Relaxed structures: amorphous Si oxynitride with 15% N

A learned potential made each cell by melting and quenching, and DFT then relaxed it at 0 K.

A cell of the glass, with its volume free (N10O55Si35), relaxed in r2SCAN+rVV10:
100
Lattice="11.1835 0 0 0 11.1835 0 0 0 11.1835" pbc="T T T"
O 0.435 2.011 0.04
Si 2.823 7.968 0.068
O 2.337 6.407 0.238
O 7.751 10.054 0.225
Si 3.284 5.078 0.365
O 5.726 7.269 0.412
O 5.427 2.931 0.539
O 3.084 1.365 0.558
Si 6.31 10.782 0.608
Si 8.744 5.91 0.848
Si 8.423 8.721 0.834
O 7.995 2.796 1.238
O 3.531 8.232 1.487
O 5.56 9.663 1.486
O 6.382 0.846 1.651
Si 6.489 2.475 1.697
O 7.441 5.425 1.703
Si 5.131 8.109 1.73
O 9.788 8.977 1.8
O 3.895 4.839 1.857
N 9.839 6.307 2.129
Si 3.068 1.568 2.175
O 1.858 2.619 2.244
O 7.689 8.043 2.166
O 10.941 3.655 2.686
Si 9.225 7.791 2.82
O 2.715 0.214 2.973
O 4.17 2.422 3.003
N 6.289 3.565 3.033
Si 4.628 4.011 3.063
Si 10.28 5.032 3.161
O 5.229 7.471 3.24
Si 7.436 4.816 3.251
Si 0.845 2.774 3.462
O 8.912 4.402 3.783
O 0.454 1.249 3.902
Si 1.647 0.177 4.208
O 0.163 5.715 4.157
O 4.511 5.093 4.288
O 9.17 7.73 4.428
O 1.144 9.84 4.408
N 7.085 5.957 4.513
Si 5.425 6.448 4.516
O 1.616 3.493 4.713
Si 8.356 6.721 5.491
O 2.389 0.666 5.584
Si 0.168 6.149 5.695
O 4.66 10.624 5.724
N 7.518 10.596 5.72
O 1.027 7.51 5.774
Si 1.046 9.111 5.862
O 5.067 7.031 6.007
Si 1.414 3.508 6.335
N 9.716 6.03 6.31
O 10.76 9.547 6.417
Si 6.076 10.356 6.44
O 0.267 2.376 6.559
Si 3.291 10.909 6.57
O 7.519 7.421 6.678
O 2.355 9.574 6.733
O 8.874 1.69 6.846
N 0.727 4.996 6.857
Si 8.118 0.272 6.984
O 2.819 3.121 7.086
Si 6.017 7.561 7.247
O 5.734 9.132 7.473
Si 10.217 2.234 7.577
Si 10.355 5.158 7.678
O 6.483 0.436 7.783
Si 10.184 9.592 7.918
N 3.817 0.551 7.984
O 9.786 3.709 8.11
O 9.026 10.695 8.093
Si 3.345 2.195 8.313
O 9.427 8.283 8.489
O 10.829 1.295 8.74
O 5.913 6.847 8.714
O 0.383 9.789 8.76
Si 5.294 0.807 8.916
N 4.881 2.503 9.092
O 10.328 5.983 9.072
O 2.144 2.12 9.37
Si 9.798 7.347 9.747
O 7.142 3.707 10.006
O 3.852 7.823 9.981
Si 5.104 6.772 10.134
Si 5.513 3.626 10.248
O 5.674 0.074 10.334
Si 10.564 1.177 10.332
O 9.127 1.925 10.409
N 4.624 5.124 10.392
Si 0.439 9.542 10.359
O 10.975 8.084 10.581
Si 8.422 3.277 10.942
O 10.743 10.825 10.883
Si 1.992 2.338 10.958
N 8.591 7.286 10.98
O 1.906 9.283 10.969
O 2.303 3.889 11.161
O 9.292 4.629 11.174

A cell of the glass, with its volume free (N10O57Si36), relaxed in r2SCAN+rVV10:
103
Lattice="11.2735 0 0 0 11.2735 0 0 0 11.2735" pbc="T T T"
O 9.736 4.951 0.256
O 11.11 9.217 0.343
Si 0.025 10.733 0.822
Si 9.311 1.616 1.232
O 10.583 2.621 1.151
O 0.808 4.857 1.189
Si 4.049 6.77 1.226
O 7.031 10.98 1.236
O 9.905 0.103 1.279
O 3.465 5.235 1.273
Si 10.608 4.213 1.4
O 9.839 7.24 1.38
O 5.561 6.982 1.798
Si 2.155 4.655 2.041
O 1.057 10.667 2.077
O 7.778 8.447 2.303
O 3.112 7.509 2.411
O 2.171 3.109 2.488
Si 6.219 10.948 2.621
O 8.584 1.806 2.677
Si 9.165 7.767 2.741
Si 6.255 8.11 2.744
O 5.454 9.519 2.692
O 5.203 0.93 2.785
O 10.03 4.407 2.906
O 1.988 5.458 3.453
Si 1.66 10.836 3.522
O 8.828 6.562 3.732
O 10.12 8.743 3.655
O 7.348 11.044 3.81
Si 2.763 6.796 3.873
Si 8.577 0.812 3.957
O 1.795 1.05 3.973
Si 2.255 2.594 4.025
O 2.869 9.849 3.955
O 9.979 0.012 4.065
Si 9.528 5.204 4.236
Si 5.026 1.627 4.254
O 6.364 7.618 4.272
O 3.814 2.674 4.391
O 6.329 2.52 4.549
O 4.131 6.401 4.639
Si 10.343 9.899 4.755
O 0.749 10.102 4.871
O 1.29 3.329 5.059
N 1.785 7.585 5.111
O 4.777 0.335 5.202
N 8.36 4.414 5.193
N 10.882 5.544 5.211
Si 2.232 9.219 5.347
O 8.547 1.615 5.361
Si 5.446 6.949 5.402
Si 7.586 2.899 5.485
Si 0.363 4.21 6.044
Si 0.599 6.66 6.111
O 6.194 5.778 6.181
O 9.754 9.769 6.248
O 5.1 8.081 6.486
Si 4.06 0.078 6.633
Si 7.498 4.952 6.623
N 3.139 9.785 6.671
O 2.992 1.259 6.817
O 10.7 3.134 6.848
O 7.074 3.398 6.962
O 11.164 7.824 6.999
N 1.138 5.37 7.086
Si 4.019 8.579 7.567
Si 10.102 8.911 7.612
O 5.251 0.04 7.715
O 8.223 5.714 7.848
O 2.444 3.491 8.129
O 3.141 7.313 8.111
O 8.741 8.221 8.166
Si 2.644 1.877 8.333
N 0.958 1.331 8.443
Si 10.957 2.502 8.353
Si 1.457 4.657 8.606
Si 7.91 6.976 8.836
N 10.919 9.764 8.891
N 9.808 1.328 8.985
O 6.31 7.17 8.987
O 4.669 9.091 8.955
O 6.847 1.597 9.092
Si 11.206 0.227 9.24
Si 5.29 0.911 9.161
O 0.117 3.867 9.189
N 3.856 1.645 9.391
O 2.022 5.671 9.742
Si 2.751 7.111 9.698
Si 8.258 1.163 9.761
Si 5.404 8.081 10.006
O 1.765 8.35 10.046
Si 0.186 8.639 10.149
O 8.113 10.817 10.133
O 10.766 7.165 10.154
O 8.314 6.732 10.38
O 5.501 11.164 10.425
O 0.535 0.218 10.775
N 4.095 7.252 10.821
O 6.422 8.85 11.003
Si 6.787 10.44 11.009
O 8.367 1.9 11.236
Si 9.68 6.525 11.198

A cell of the glass, with its volume free (N10O57Si36), relaxed in r2SCAN+rVV10:
103
Lattice="10.9746 0 0 0 10.9746 0 0 0 10.9746" pbc="T T T"
O 7.486 6.43 0.144
O 1.99 9.05 0.112
Si 7.106 9.488 0.227
O 10.346 1.416 0.256
O 4.283 1.608 0.28
O 1.411 2.885 0.257
O 10.067 7.401 0.282
Si 5.909 6.856 0.404
Si 1.369 4.493 0.543
O 5.884 8.463 0.468
N 3.057 4.967 0.611
Si 0.72 1.671 1.104
O 4.072 10.21 1.133
O 1.62 0.333 1.303
Si 2.502 9.936 1.386
O 5.149 3.577 1.649
O 0.322 4.757 1.745
O 7.852 9.599 1.697
Si 4.349 2.176 1.783
Si 10.525 7.599 1.803
Si 4.253 4.926 1.905
N 5.293 6.273 1.895
O 1.082 7.216 2.228
O 8.983 3.839 2.326
O 10.453 9.187 2.263
O 2.923 2.597 2.402
O 0.448 2.22 2.634
O 9.625 6.525 2.654
Si 10.078 4.953 2.788
O 2.517 9.219 2.839
O 4.849 1.127 2.897
O 7.177 2.006 2.936
Si 7.745 3.476 3.314
O 6.942 4.871 3.332
Si 7.589 9.205 3.284
Si 6.189 6.292 3.426
O 6.977 7.708 3.351
Si 1.732 2.795 3.454
O 3.958 4.891 3.516
Si 1.735 7.972 3.521
Si 6.209 0.962 3.741
O 1.614 4.375 3.753
Si 10.483 9.637 3.849
O 6.587 10.377 3.765
O 10.853 0.195 4.232
O 10.223 4.715 4.405
O 2.527 6.881 4.405
N 8.938 9.236 4.407
Si 2.725 5.275 4.513
O 0.628 8.642 4.51
O 8.142 3.244 4.866
N 1.895 2.02 4.962
O 5.65 6.253 4.989
O 6.045 1.405 5.281
Si 0.436 1.207 5.388
Si 9.518 3.747 5.512
O 10.361 2.388 5.804
N 2.739 4.62 6.077
Si 8.901 8.78 6.079
Si 2.64 2.829 6.301
O 9.363 7.248 6.379
O 7.322 8.878 6.439
Si 5.747 5.886 6.566
O 0.863 0.342 6.67
Si 5.354 1.113 6.716
O 9.13 4.616 6.821
N 4.062 2.201 6.911
O 5.236 10.479 6.889
O 5.596 4.339 7.015
O 9.866 9.699 7.029
Si 8.73 6.107 7.35
O 7.141 6.305 7.266
O 4.586 6.759 7.275
Si 1.909 4.729 7.593
Si 6.448 9.614 7.561
O 1.733 3.085 7.664
O 0.428 5.328 7.774
Si 10.96 10.611 7.827
Si 5.077 3.161 8.006
N 6.107 1.804 8.155
O 7.502 10.637 8.251
O 5.776 8.608 8.628
O 10.281 0.819 8.684
Si 4.587 7.505 8.711
O 1.037 9.793 8.749
O 2.779 5.349 8.804
O 3.135 8.203 8.838
N 9.254 6.189 9.014
Si 10.542 5.014 9.149
Si 7.015 0.863 9.246
O 10.091 3.45 9.351
O 4.605 3.739 9.446
Si 2.397 9.444 9.548
O 3.522 10.656 9.617
Si 9.785 1.905 9.775
O 8.185 1.749 9.888
Si 3.829 5.076 10.003
N 4.895 6.423 10.038
O 8.172 8.74 10.17
O 0.637 5.293 10.322
Si 8.727 7.188 10.349
N 6.28 10.896 10.544
Si 4.578 0.073 10.817

A cell of the glass, with its volume free (N10O57Si36), relaxed in r2SCAN+rVV10:
103
Lattice="11.1 0 0 0 11.1 0 0 0 11.1" pbc="T T T"
Si 7.985 4.887 0.176
O 0.67 3.09 0.283
O 0.949 0.397 0.388
Si 7.36 9.107 0.37
O 5.472 1.009 0.461
Si 3.843 0.964 0.585
O 9.376 4.177 0.646
O 2.792 4.663 0.834
O 7.612 10.586 0.962
Si 3.171 6.201 1.105
O 3.212 10.617 1.128
Si 1.958 3.355 1.256
O 7.464 5.85 1.312
O 4.785 6.408 1.264
Si 6.62 0.625 1.533
N 3.156 2.149 1.594
O 6.671 8.254 1.551
Si 1.632 10.707 1.635
Si 6.26 6.746 1.899
O 7.69 1.808 1.98
N 0.852 9.235 2.105
O 2.507 6.744 2.454
O 5.652 0.156 2.797
O 1.447 3.306 2.842
O 1.585 0.56 2.971
Si 1.824 8.087 2.985
Si 2.371 1.971 3.15
O 9.085 8.979 3.418
Si 10.759 9.068 3.435
O 6.416 6.479 3.477
Si 7.948 1.939 3.599
O 2.945 8.89 3.81
N 0.52 7.678 4.029
O 9.316 2.589 4.121
N 6.369 2.399 4.169
N 7.764 0.34 4.28
Si 6.042 0.682 4.293
N 10.63 10.47 4.425
O 3.139 2.045 4.585
Si 8.903 10.214 4.558
Si 7.298 6.156 4.791
O 8.92 6.266 4.812
O 4.563 4.691 4.934
Si 5.835 3.629 5.182
O 7.101 4.62 5.258
O 4.923 0.412 5.394
O 0.473 1.704 5.358
Si 10.317 2.734 5.411
O 10.678 4.304 5.435
O 2.24 5.929 5.367
Si 2.998 9.222 5.425
Si 1.115 7.128 5.536
Si 0.561 0.059 5.593
N 2.248 10.783 5.623
Si 3.407 0.903 5.762
O 6.705 7.136 5.898
N 4.527 8.982 5.886
Si 3.539 5.289 6.035
Si 9.876 5.616 5.963
O 8.566 9.814 6.105
O 1.903 8.317 6.262
O 10.992 6.666 6.453
O 5.423 2.908 6.568
Si 5.494 7.929 6.556
O 9.627 2.361 6.83
O 10.896 10.72 6.988
O 4.336 6.468 7.059
O 3.228 4.154 7.155
O 9.058 5.3 7.3
N 3.358 1.427 7.422
Si 9.381 10.254 7.44
Si 4.181 2.895 7.601
O 6.158 8.399 7.957
O 8.864 0.479 8.299
O 6.977 4.235 8.332
O 9.301 8.895 8.32
Si 9.794 1.855 8.38
Si 8.535 4.613 8.626
O 2.23 6.248 8.679
Si 3.828 6.546 8.704
O 4.563 10.497 8.741
Si 3.28 0.374 8.806
O 1.895 10.643 9.038
O 0.091 1.407 9.11
O 4.782 3.07 9.088
Si 5.253 9.093 9.098
N 9.55 3.328 9.261
O 4.039 8.024 9.288
Si 5.823 4.231 9.481
O 4.867 5.569 9.479
O 0.062 7.673 9.776
Si 9.926 8.712 9.802
Si 0.638 0.106 9.922
O 8.423 5.66 9.888
Si 1.181 6.527 9.923
O 0.283 5.207 10.141
O 10.559 10.149 10.096
O 3.34 1.258 10.166
O 6.217 9.254 10.349
Si 10.559 3.891 10.63
O 6.642 4.008 10.868
O 8.741 8.459 10.894
O 2.28 6.958 11.065

A cell of the glass, with its volume free (N10O55Si35), relaxed in r2SCAN+rVV10:
100
Lattice="11.3945 0 0 0 11.3945 0 0 0 11.3945" pbc="T T T"
O 2.687 1.098 0.054
Si 6.977 4.069 0.146
Si 4.43 9.362 0.128
O 6.344 5.491 0.666
N 4.765 7.751 0.802
O 2.876 3.425 1.103
O 4.74 10.421 1.316
O 7.311 3.154 1.41
O 11.364 7.255 1.504
O 8.865 10.242 1.513
O 0.035 11.282 2.011
N 9.906 3.085 2.216
Si 2.237 3.427 2.62
O 0.972 4.463 2.629
Si 4.91 7.735 2.559
Si 10.004 10.666 2.567
Si 8.361 3.321 2.664
O 2.735 11.325 2.694
Si 4.016 10.363 2.785
Si 1.225 0.431 3.03
Si 10.941 7.614 2.973
O 3.671 8.754 3.008
N 1.185 2.125 3.145
O 6.255 8.523 3.122
Si 11.217 3.356 3.159
O 4.884 6.247 3.212
N 10.398 9.191 3.387
O 3.573 3.81 3.454
O 9.435 0.384 3.595
O 10.283 6.371 3.714
O 5.098 10.712 3.945
N 7.664 3.766 4.043
O 0.952 7.985 4.04
Si 3.988 5.224 4.133
O 2.581 6.023 4.133
Si 6.254 9.623 4.356
O 0.931 10.862 4.367
Si 0.213 9.445 4.559
O 10.816 3.939 4.68
O 7.606 10.417 4.709
Si 8.644 0.236 5.011
Si 10.533 5.477 5.074
Si 1.69 6.867 5.102
Si 7.381 3.077 5.504
O 8.026 1.565 5.595
O 4.465 4.96 5.644
O 5.923 8.757 5.678
O 0.497 6.071 5.78
O 5.843 2.806 5.918
O 9.361 5.916 6.058
O 2.564 7.73 6.083
O 11.304 9.169 6.118
O 9.781 11.212 6.081
Si 4.644 3.608 6.617
O 3.44 10.202 6.567
O 7.874 3.985 6.809
O 6.894 6.545 6.796
N 3.394 2.584 6.859
Si 10.935 10.544 6.941
Si 6.151 7.948 7.047
O 0.954 11.35 7.034
Si 8.16 5.543 7.066
Si 3.302 8.649 7.153
O 4.617 7.854 7.64
Si 2.36 10.814 7.653
O 5.048 4.277 8.12
Si 2.663 2.227 8.223
O 6.961 8.832 8.166
O 1.173 2.857 8.289
N 2.206 9.197 8.365
O 10.422 10.356 8.448
O 8.644 5.857 8.579
N 2.778 0.573 8.841
O 10.555 1.575 9.225
O 10.532 4.221 9.294
Si 0.033 2.919 9.413
Si 10.641 0.035 9.657
Si 4.697 4.125 9.667
Si 6.646 8.686 9.745
O 3.314 3.1 9.802
Si 9.375 5.199 9.858
Si 1.915 8.697 9.943
O 6.267 7.136 10.015
O 5.37 9.579 10.216
O 0.703 11.053 10.297
O 4.3 5.517 10.415
N 1.109 7.408 10.391
Si 2.318 11.333 10.4
O 5.847 3.407 10.553
O 8.309 4.33 10.685
O 7.841 9.098 10.713
O 9.416 11.222 10.654
O 0.86 2.905 10.828
O 10.012 6.312 10.829
N 2.844 9.761 10.927
Si 2.403 2.669 11.195
Si 5.382 6.478 11.208
O 10.371 8.871 11.22
Si 11.112 7.417 11.273
Si 9.094 9.818 11.367

A cell of the glass, with its volume free (N10O57Si36), relaxed in r2SCAN+rVV10:
103
Lattice="11.3161 0 0 0 11.3161 0 0 0 11.3161" pbc="T T T"
Si 6.354 2.64 0.072
Si 6.171 10.365 0.139
O 2.301 4.02 0.196
O 5.054 0.139 0.601
O 9.859 2.025 0.677
Si 1.617 2.636 0.667
O 6.271 6.602 0.702
O 2.729 6.556 0.845
Si 5.753 8.127 0.891
O 7.369 1.753 1.025
O 5.098 2.748 1.125
O 2.767 1.618 1.259
O 9.776 8.58 1.43
N 6.922 9.322 1.359
Si 4.351 1.337 1.471
O 8.93 11.031 1.525
Si 8.804 1.32 1.67
O 0.572 3.26 1.778
O 4.477 8.183 1.908
Si 8.516 9.538 1.989
Si 3.187 7.264 2.215
O 1.902 7.999 2.859
O 4.652 0.85 2.982
O 9.169 1.624 3.223
Si 0.587 4.084 3.198
O 0.693 5.709 3.331
O 3.633 6.132 3.273
O 10.647 7.815 3.644
O 8.652 9.422 3.592
O 1.979 3.595 3.797
Si 0.811 7.265 3.829
O 10.599 3.621 4.045
O 6.086 5.959 4.222
Si 4.624 1.135 4.535
Si 9.95 2.209 4.539
Si 9.43 8.349 4.539
Si 4.508 5.805 4.567
O 8.396 7.149 4.758
O 3.224 1.794 5.002
O 4.154 4.297 5.012
Si 2.847 3.358 5.1
O 11.211 1.372 5.201
O 5.838 2.098 5.188
Si 7.282 6.168 5.3
O 1.189 7.743 5.365
O 7.951 4.744 5.568
O 4.959 11.259 5.619
O 8.806 2.366 5.699
O 4.211 6.811 5.827
N 10.134 8.917 6.01
O 7.659 9.955 6.085
O 1.063 10.436 6.193
O 1.985 3.702 6.419
Si 0.54 8.869 6.373
Si 5.702 1.153 6.525
Si 0.291 0.531 6.571
Si 8.558 3.695 6.598
O 6.653 6.727 6.693
Si 9.173 10.049 6.841
O 10.126 0.042 7.084
O 10.052 4.075 7.105
Si 5.114 6.616 7.175
O 6.934 0.669 7.403
Si 6.912 10.348 7.537
O 4.646 1.705 7.57
O 4.717 5.136 7.725
N 1.168 1.467 7.817
Si 1.744 3.111 7.902
O 0.848 8.446 7.913
O 7.667 3.738 8.001
O 5.483 9.954 8.209
N 8.344 9.939 8.329
O 4.8 7.544 8.419
Si 10.427 3.982 8.677
O 0.698 4.086 8.698
N 3.174 3.267 8.869
Si 3.798 4.845 9.004
Si 4.237 1.941 9.096
Si 4.624 8.932 9.21
O 1.015 10.615 9.33
Si 1.606 0.773 9.394
O 9.953 2.582 9.36
Si 7.877 4.63 9.384
Si 1.383 9.022 9.368
O 3.024 9.072 9.353
O 9.464 5.046 9.459
O 2.53 5.799 9.515
O 6.977 6.009 9.462
O 3.231 0.766 9.623
Si 8.701 10.42 9.871
O 5.569 2.073 10.026
O 9.881 0.162 10.149
O 9.195 8.991 10.442
N 4.562 5.094 10.55
O 7.309 11.002 10.5
Si 10.456 1.618 10.557
N 0.857 1.697 10.7
N 0.629 8.362 10.726
N 5.375 8.997 10.745
Si 6.156 5.51 10.816
N 7.139 4.061 10.871
Si 2.945 5.421 11.079
Si 10.481 8.607 11.301
